Relaxed structures: I41md TaAs(101) on Fm-3m CdF2(111)

3 cells of TaAs(101) on 5 of CdF2(111), with [1-1-1] along [1-21]; the film is strained by +4.6% and −4.6% in the plane and +0.4% along its normal. The learned potential PET-MAD placed the film on the substrate, for up to three pairs of terminations. DFT then relaxed up to 6 Å on each side of the interface, with the rest of the substrate held and the rest of the film rigid, and the same atoms of each slab alone.

The interface (24 As, 30 Cd, 60 F and 24 Ta atoms), relaxed in r2SCAN+rVV10:
138
Lattice="0 6.5872 0 -9.5078 -3.2936 0 0 0 44.8" pbc="T T F"
F -9.506 -3.29 6.651
F -7.605 0.004 6.651
F -3.802 0.004 6.651
F -5.703 3.297 6.651
F -1.9 3.297 6.651
Cd -7.603 -2.194 7.429
Cd -9.504 1.1 7.429
Cd -5.701 1.1 7.429
Cd -1.898 1.1 7.429
Cd -3.8 4.394 7.429
F -9.506 -1.096 8.225
F -5.703 -1.096 8.225
F -7.604 2.197 8.225
F -3.801 2.197 8.225
F -1.899 5.491 8.225
F -7.605 -2.195 9.768
F -9.507 1.099 9.768
F -5.704 1.099 9.768
F -1.9 1.099 9.768
F -3.802 4.393 9.768
Cd -5.704 -1.098 10.531
Cd -7.606 2.196 10.531
Cd -3.803 2.196 10.531
Cd 0.001 2.196 10.531
Cd -1.901 5.489 10.531
F -7.607 0 11.313
F -3.803 0 11.313
F 0 0 11.313
F -5.705 3.293 11.313
F -1.902 3.293 11.313
F -5.705 -1.098 12.852
F -7.606 2.196 12.852
F -3.803 2.196 12.852
F 0 2.196 12.852
F -1.902 5.489 12.852
Cd -7.606 0 13.629
Cd -3.803 0 13.629
Cd 0 0 13.629
Cd -5.705 3.294 13.629
Cd -1.902 3.294 13.629
F -7.606 -2.196 14.405
F -5.705 1.098 14.405
F -1.902 1.098 14.405
F -3.803 4.391 14.405
F 0 4.391 14.405
F -7.606 0 15.958
F -3.803 0 15.958
F 0 0 15.958
F -5.705 3.294 15.958
F -1.902 3.294 15.958
Cd -7.606 -2.196 16.734
Cd -5.705 1.098 16.734
Cd -1.902 1.098 16.734
Cd -3.803 4.391 16.734
Cd 0 4.391 16.734
F -5.705 -1.098 17.51
F -7.606 2.196 17.51
F -3.803 2.196 17.51
F 0 2.196 17.51
F -1.902 5.489 17.51
F -7.577 -2.134 19.042
F -5.768 1.11 19.044
F -0.014 4.373 19.015
F -1.95 1.183 19.088
F -3.762 4.369 19.122
Cd -5.734 -1.065 19.79
Cd -7.679 2.202 19.799
Cd -3.815 2.203 19.833
Cd -0.014 2.199 19.843
Cd -1.887 5.583 19.886
F -9.475 -3.244 20.425
F -5.774 3.261 20.544
F -3.911 0.02 20.564
F -7.702 0.051 20.653
F -1.71 3.469 20.753
F -5.783 -1.213 22.105
F -3.477 2.177 22.114
F -2.105 5.835 22.248
F -9.482 -1.281 22.424
F -5.992 1.327 22.459
F -8.954 1.87 22.589
Cd -5.378 3.327 22.745
Cd -7.661 0.007 22.901
Cd -4.02 0.138 22.924
Cd -1.419 3.79 22.931
Cd -9.414 -2.993 23.997
F -3.626 3.878 23.971
F -6.979 -2.385 24.116
F -5.268 2.45 25.081
F -2.47 1.807 25.165
As -4.744 -0.528 25.419
As -7.967 0.645 25.444
As -1.532 4.963 25.427
Ta -3.728 3.601 26.025
Ta -7.052 -1.73 26.06
Ta -0.586 2.581 26.107
Ta -9.112 2.525 26.838
Ta -2.745 0.271 26.856
Ta -5.908 1.372 26.853
As -5.507 3.765 27.868
As -8.681 -1.744 27.969
As -2.338 2.636 27.962
As -7.688 1.466 28.745
As -4.51 0.36 28.761
As -1.351 5.851 28.77
Ta -6.657 -0.918 29.298
Ta -0.321 3.475 29.307
Ta -3.496 4.564 29.288
Ta -2.514 1.219 30.133
Ta -5.682 2.331 30.104
Ta -8.848 3.413 30.127
As -8.371 -0.826 31.231
As -2.032 3.565 31.231
As -5.202 4.663 31.231
As -1.077 0.215 32.07
As -4.247 1.313 32.07
As -7.416 2.41 32.07
Ta -3.209 -1.073 32.577
Ta -6.379 0.025 32.577
Ta -0.04 4.417 32.577
Ta -8.582 -2.236 33.461
Ta -2.243 2.155 33.461
Ta -5.412 3.253 33.461
As -4.942 -0.953 34.457
As -8.112 0.145 34.457
As -1.773 4.536 34.457
As -0.794 1.128 35.479
As -3.963 2.226 35.479
As -7.132 3.324 35.479
Ta -2.954 -0.215 35.87
Ta -6.124 0.883 35.87
Ta -9.293 1.981 35.87
Ta -8.209 -1.082 36.626
Ta -1.87 3.31 36.626
Ta -5.04 4.408 36.626
As -6.202 -0.415 38.065
As -9.371 0.683 38.065
As -3.033 5.075 38.065

The strained slab of I41md TaAs(101) alone (24 As and 24 Ta atoms), relaxed in r2SCAN+rVV10:
48
Lattice="0 6.5872 0 -9.5078 -3.2936 0 0 0 25.92" pbc="T T F"
As -4.765 -0.13 6.64
As -7.934 0.968 6.64
As -1.596 5.36 6.64
Ta -6.917 -1.318 7.393
Ta -0.578 3.073 7.393
Ta -3.747 4.171 7.393
Ta -2.754 0.711 8.012
Ta -5.923 1.809 8.012
Ta -9.092 2.907 8.012
As -8.68 -1.353 9.19
As -2.341 3.039 9.19
As -5.511 4.137 9.19
As -1.346 -0.298 9.971
As -4.515 0.8 9.971
As -7.684 1.898 9.971
Ta -6.657 -0.508 10.531
Ta -0.319 3.884 10.531
Ta -3.488 4.981 10.531
Ta -8.851 -2.751 11.366
Ta -2.512 1.641 11.366
Ta -5.681 2.739 11.366
As -5.196 -1.5 12.476
As -8.365 -0.402 12.476
As -2.026 3.989 12.476
As -1.071 0.639 13.315
As -4.241 1.737 13.315
As -7.41 2.835 13.315
Ta -3.203 -0.648 13.822
Ta -6.373 0.449 13.822
Ta -0.034 4.841 13.822
Ta -8.576 -1.812 14.706
Ta -2.237 2.579 14.706
Ta -5.406 3.677 14.706
As -4.936 -0.529 15.702
As -8.106 0.569 15.702
As -1.767 4.96 15.702
As -0.788 1.552 16.724
As -3.957 2.65 16.724
As -7.126 3.748 16.724
Ta -2.948 0.209 17.114
Ta -6.118 1.307 17.114
Ta -9.287 2.405 17.114
Ta -8.203 -0.658 17.871
Ta -1.864 3.734 17.871
Ta -5.034 4.832 17.871
As -6.196 0.009 19.31
As -9.365 1.107 19.31
As -3.027 5.499 19.31

The interface (24 As, 30 Cd, 60 F and 24 Ta atoms), relaxed in r2SCAN+rVV10:
138
Lattice="0 6.5872 0 -9.5078 -3.2936 0 0 0 44.8" pbc="T T F"
F -9.506 -3.29 6.867
F -7.605 0.004 6.867
F -3.802 0.004 6.867
F -5.703 3.297 6.867
F -1.9 3.297 6.867
Cd -7.603 -2.194 7.645
Cd -9.504 1.1 7.645
Cd -5.701 1.1 7.645
Cd -1.898 1.1 7.645
Cd -3.8 4.394 7.645
F -9.506 -1.096 8.441
F -5.703 -1.096 8.441
F -7.604 2.197 8.441
F -3.801 2.197 8.441
F -1.899 5.491 8.441
F -7.605 -2.195 9.984
F -9.507 1.099 9.984
F -5.704 1.099 9.984
F -1.9 1.099 9.984
F -3.802 4.393 9.984
Cd -5.704 -1.098 10.747
Cd -7.606 2.196 10.747
Cd -3.803 2.196 10.747
Cd 0.001 2.196 10.747
Cd -1.901 5.489 10.747
F -7.607 0 11.529
F -3.803 0 11.529
F 0 0 11.529
F -5.705 3.293 11.529
F -1.902 3.293 11.529
F -5.705 -1.098 13.068
F -7.606 2.196 13.068
F -3.803 2.196 13.068
F 0 2.196 13.068
F -1.902 5.489 13.068
Cd -7.606 0 13.845
Cd -3.803 0 13.845
Cd 0 0 13.845
Cd -5.705 3.294 13.845
Cd -1.902 3.294 13.845
F -7.606 -2.196 14.621
F -5.705 1.098 14.621
F -1.902 1.098 14.621
F -3.803 4.391 14.621
F 0 4.391 14.621
F -7.606 0 16.174
F -3.803 0 16.174
F 0 0 16.174
F -5.705 3.294 16.174
F -1.902 3.294 16.174
Cd -7.606 -2.196 16.95
Cd -5.705 1.098 16.95
Cd -1.902 1.098 16.95
Cd -3.803 4.391 16.95
Cd 0 4.391 16.95
F -5.705 -1.098 17.726
F -7.606 2.196 17.726
F -3.803 2.196 17.726
F 0 2.196 17.726
F -1.902 5.489 17.726
F -7.606 -2.201 19.261
F -5.692 1.144 19.288
F -1.912 1.101 19.272
F -3.796 4.383 19.267
F -0.04 4.353 19.272
Cd -5.676 -1.048 20.041
Cd -7.619 2.21 20.031
Cd -0.015 2.162 20.013
Cd -3.823 2.183 20.086
Cd -1.911 5.474 20.055
F -7.582 0.012 20.743
F -3.777 -0.016 20.838
F -5.697 3.411 20.823
F -0.009 6.516 20.805
F -1.981 3.252 20.879
F -9.428 -1.197 22.233
F -7.553 2.204 22.329
F -1.895 5.488 22.394
F -5.686 -0.866 22.466
F -4.09 2.056 22.459
Cd -7.696 -0.058 23.043
Cd -1.941 3.321 23.143
Cd -5.755 3.435 23.098
Cd -9.472 3.258 23.178
Cd -3.702 -0.022 23.279
F -1.803 1.247 23.716
F -9.502 0.957 23.761
F -3.845 4.318 23.831
F -7.56 -2.183 23.956
F -6.278 1.261 24.36
As -3.437 0.535 26
As -0.311 6.127 25.989
As -6.536 1.74 26.198
As -5.606 -1.634 26.721
As -8.814 -0.501 26.702
As -2.425 3.874 26.682
Ta -7.799 3.729 27.338
Ta -1.425 1.5 27.393
Ta -4.495 2.604 27.398
Ta -0.449 4.691 28.131
Ta -3.623 -0.838 28.158
Ta -6.802 0.209 28.17
As -9.5 -2.871 29.28
As -3.155 1.491 29.292
As -6.343 2.608 29.261
As -5.357 -0.761 30.126
As -8.542 0.351 30.108
As -2.187 4.738 30.11
Ta -4.329 3.432 30.646
Ta -7.497 -2.047 30.655
Ta -1.159 2.347 30.664
Ta -3.352 0.104 31.491
Ta -6.521 1.202 31.491
Ta -0.182 5.593 31.491
As -9.207 -1.942 32.59
As -2.868 2.45 32.59
As -6.037 3.548 32.59
As -5.049 0.271 33.443
As -8.218 1.369 33.443
As -1.879 5.761 33.443
Ta -7.192 -1.042 33.88
Ta -0.854 3.35 33.88
Ta -4.023 4.448 33.88
Ta -3.068 1.076 34.872
Ta -6.237 2.174 34.872
Ta -9.407 3.272 34.872
As -8.915 -0.914 35.717
As -2.576 3.477 35.717
As -5.745 4.575 35.717
As -1.612 0.101 36.963
As -4.781 1.199 36.963
As -7.95 2.297 36.963
Ta -6.937 -0.293 37.213
Ta -0.599 4.098 37.213
Ta -3.768 5.196 37.213
Ta -9.002 -1.929 37.917
Ta -2.663 2.463 37.917
Ta -5.833 3.561 37.917

The strained slab of I41md TaAs(101) alone (24 As and 24 Ta atoms), relaxed in r2SCAN+rVV10:
48
Lattice="0 6.5872 0 -9.5078 -3.2936 0 0 0 25.6" pbc="T T F"
As -3.353 0.513 6.787
As -6.522 1.611 6.787
As -0.184 6.002 6.787
As -5.676 -1.674 7.622
As -8.845 -0.576 7.622
As -2.507 3.815 7.622
Ta -1.468 1.464 8.27
Ta -4.637 2.562 8.27
Ta -7.806 3.66 8.27
Ta -3.644 -0.799 8.975
Ta -6.814 0.299 8.975
Ta -0.475 4.691 8.975
As -0.03 0.413 10.177
As -3.199 1.511 10.177
As -6.369 2.609 10.177
As -5.397 -0.737 10.968
As -8.566 0.361 10.968
As -2.228 4.752 10.968
Ta -7.529 -2.036 11.549
Ta -1.191 2.355 11.549
Ta -4.36 3.453 11.549
Ta -3.388 0.097 12.377
Ta -6.557 1.195 12.377
Ta -0.219 5.586 12.377
As -9.243 -1.949 13.476
As -2.904 2.442 13.476
As -6.073 3.54 13.476
As -5.085 0.264 14.329
As -8.254 1.362 14.329
As -1.916 5.753 14.329
Ta -7.229 -1.049 14.766
Ta -0.89 3.343 14.766
Ta -4.059 4.441 14.766
Ta -3.104 1.069 15.758
Ta -6.274 2.167 15.758
Ta -9.443 3.265 15.758
As -8.951 -0.921 16.603
As -2.612 3.47 16.603
As -5.782 4.568 16.603
As -1.648 0.094 17.849
As -4.817 1.192 17.849
As -7.987 2.29 17.849
Ta -6.973 -0.3 18.099
Ta -0.635 4.091 18.099
Ta -3.804 5.189 18.099
Ta -9.038 -1.936 18.803
Ta -2.7 2.456 18.803
Ta -5.869 3.554 18.803
